Relaxed structures: Sn(100) on S-ended Ti2SC(0001) (211 MAX structure)

The metal film is strained to fit the substrate, and the learned potential PET-MAD placed it. DFT then relaxed the substrate's upper half and the film's two nearest planes, with the rest of the film rigid.

The strained film alone (48 Sn atoms), relaxed in r2SCAN+rVV10:
48
Lattice="-3.1954 11.0693 0 -11.184 2.7673 0 0 0 31.9977" pbc="T T F"
Sn -0.634 0.241 17.642
Sn -5.45 4.834 17.643
Sn -10.235 9.458 17.643
Sn -5.687 1.678 17.663
Sn -2.615 2.641 17.671
Sn -8.563 3.84 17.653
Sn -2.162 5.687 17.656
Sn -10.482 6.316 17.66
Sn -7.403 7.253 17.674
Sn -4.109 8.143 17.659
Sn -6.934 10.294 17.671
Sn -12.214 11.863 17.66
Sn -0.199 0.326 20.578
Sn -6.195 1.566 20.588
Sn -3.043 2.497 20.588
Sn -8.152 3.994 20.578
Sn -4.997 4.937 20.571
Sn -1.766 5.837 20.576
Sn -10.988 6.178 20.587
Sn -7.837 7.111 20.587
Sn -4.599 8.018 20.588
Sn -9.781 9.554 20.578
Sn -6.548 10.449 20.574
Sn -12.624 11.722 20.584
Sn -5.593 1.75 23.558
Sn -2.398 2.673 23.558
Sn -8.789 3.826 23.558
Sn -5.593 4.748 23.558
Sn -2.398 5.671 23.558
Sn -10.386 6.362 23.558
Sn -7.191 7.285 23.558
Sn -3.996 8.207 23.558
Sn -10.386 9.36 23.558
Sn -7.191 10.283 23.558
Sn -3.996 11.205 23.558
Sn -11.984 11.897 23.558
Sn -3.197 2.442 26.492
Sn -11.185 3.134 26.492
Sn -7.99 4.056 26.492
Sn -4.794 4.979 26.492
Sn -11.185 6.132 26.492
Sn -7.99 7.054 26.492
Sn -4.794 7.977 26.492
Sn -12.783 8.669 26.492
Sn -9.588 9.591 26.492
Sn -6.392 10.513 26.492
Sn -12.783 11.666 26.492
Sn -9.588 12.589 26.492

The substrate's slab alone (26 C, 26 S and 52 Ti atoms), relaxed in r2SCAN+rVV10:
104
Lattice="-3.1954 11.0693 0 -11.184 2.7673 0 0 0 31.9977" pbc="T T F"
Ti -1.598 0.923 5.5
Ti -9.587 3.69 5.5
Ti -6.391 3.69 5.5
Ti -3.196 3.69 5.5
Ti -11.184 6.457 5.5
Ti -7.989 6.457 5.5
Ti -4.794 6.457 5.5
Ti -12.782 9.225 5.5
Ti -9.587 9.225 5.5
Ti -6.391 9.225 5.5
Ti -3.196 9.225 5.5
Ti -11.184 11.992 5.5
Ti -7.989 11.992 5.5
C 0 0 6.503
C -7.989 2.768 6.503
C -4.793 2.768 6.503
C -1.598 2.768 6.503
C -9.586 5.535 6.503
C -6.391 5.535 6.503
C -3.195 5.535 6.503
C -11.184 8.302 6.503
C -7.989 8.302 6.503
C -4.793 8.302 6.503
C -12.782 11.07 6.503
C -9.586 11.07 6.503
C -6.391 11.07 6.503
Ti -6.391 1.845 7.686
Ti -3.195 1.845 7.686
Ti -11.184 4.612 7.686
Ti -7.989 4.612 7.686
Ti -4.793 4.612 7.686
Ti -1.598 4.612 7.686
Ti -9.586 7.38 7.686
Ti -6.391 7.38 7.686
Ti -3.195 7.38 7.686
Ti -11.184 10.147 7.686
Ti -7.988 10.147 7.686
Ti -4.793 10.147 7.686
Ti -12.782 12.914 7.686
S -1.598 0.922 9.363
S -9.586 3.69 9.363
S -6.391 3.69 9.363
S -3.195 3.69 9.363
S -11.184 6.457 9.363
S -7.989 6.457 9.363
S -4.793 6.457 9.363
S -12.782 9.224 9.363
S -9.586 9.224 9.363
S -6.391 9.224 9.363
S -3.195 9.224 9.363
S -11.184 11.992 9.363
S -7.989 11.992 9.363
Ti -6.391 1.845 11.053
Ti -3.195 1.845 11.053
Ti -11.184 4.612 11.053
Ti -7.989 4.612 11.053
Ti -4.793 4.612 11.053
Ti -1.598 4.612 11.053
Ti -9.586 7.38 11.053
Ti -6.391 7.379 11.053
Ti -3.195 7.379 11.053
Ti -11.184 10.147 11.053
Ti -7.989 10.147 11.053
Ti -4.793 10.147 11.053
Ti -12.782 12.914 11.053
C 0 0 12.146
C -7.989 2.767 12.146
C -4.793 2.767 12.146
C -1.598 2.767 12.146
C -9.587 5.534 12.146
C -6.391 5.535 12.146
C -3.196 5.534 12.146
C -11.184 8.302 12.146
C -7.989 8.302 12.146
C -4.793 8.302 12.146
C -12.782 11.069 12.146
C -9.587 11.069 12.146
C -6.391 11.069 12.146
Ti -1.599 0.922 13.4
Ti -9.587 3.69 13.4
Ti -6.392 3.69 13.4
Ti -3.196 3.69 13.4
Ti -11.185 6.457 13.4
Ti -7.99 6.457 13.4
Ti -4.794 6.457 13.4
Ti -12.783 9.224 13.4
Ti -9.587 9.224 13.4
Ti -6.392 9.224 13.4
Ti -3.196 9.224 13.4
Ti -11.185 11.992 13.4
Ti -7.99 11.992 13.4
S -6.391 1.845 14.904
S -3.196 1.845 14.904
S -11.184 4.612 14.904
S -7.989 4.612 14.904
S -4.793 4.612 14.904
S -1.598 4.612 14.904
S -9.587 7.379 14.904
S -6.391 7.379 14.904
S -3.196 7.38 14.904
S -11.184 10.147 14.904
S -7.989 10.147 14.904
S -4.793 10.147 14.904
S -12.782 12.914 14.904

The strained film alone (48 Sn atoms), relaxed in r2SCAN+rVV10:
48
Lattice="-3.1954 11.0693 0 -11.184 2.7673 0 0 0 31.9977" pbc="T T F"
Sn -5.803 1.557 17.027
Sn -2.608 2.48 17.027
Sn -8.63 3.739 17.019
Sn -5.434 4.661 17.019
Sn -2.239 5.584 17.019
Sn -10.596 6.169 17.027
Sn -7.401 7.092 17.027
Sn -4.205 8.014 17.027
Sn -10.227 9.274 17.019
Sn -7.032 10.196 17.019
Sn -3.837 11.119 17.019
Sn -12.194 11.704 17.027
Sn -0.225 0.171 19.947
Sn -3.047 2.355 19.95
Sn -8.213 3.861 19.947
Sn -5.018 4.784 19.947
Sn -1.822 5.706 19.947
Sn -11.035 6.044 19.95
Sn -7.84 6.967 19.95
Sn -4.645 7.889 19.95
Sn -9.811 9.396 19.947
Sn -6.615 10.318 19.947
Sn -12.633 11.579 19.95
Sn -9.438 12.501 19.95
Sn -5.617 1.612 22.937
Sn -2.422 2.534 22.937
Sn -8.813 3.687 22.937
Sn -5.617 4.61 22.937
Sn -2.422 5.532 22.937
Sn -10.411 6.224 22.937
Sn -7.215 7.147 22.937
Sn -4.02 8.069 22.937
Sn -10.41 9.222 22.937
Sn -7.215 10.145 22.937
Sn -4.02 11.067 22.937
Sn -12.008 11.759 22.937
Sn -3.221 2.304 25.871
Sn -11.209 2.996 25.871
Sn -8.014 3.918 25.871
Sn -4.819 4.841 25.871
Sn -11.209 5.994 25.871
Sn -8.014 6.916 25.871
Sn -4.818 7.838 25.871
Sn -12.807 8.53 25.871
Sn -9.612 9.453 25.871
Sn -6.416 10.375 25.871
Sn -12.807 11.528 25.871
Sn -9.612 12.451 25.871
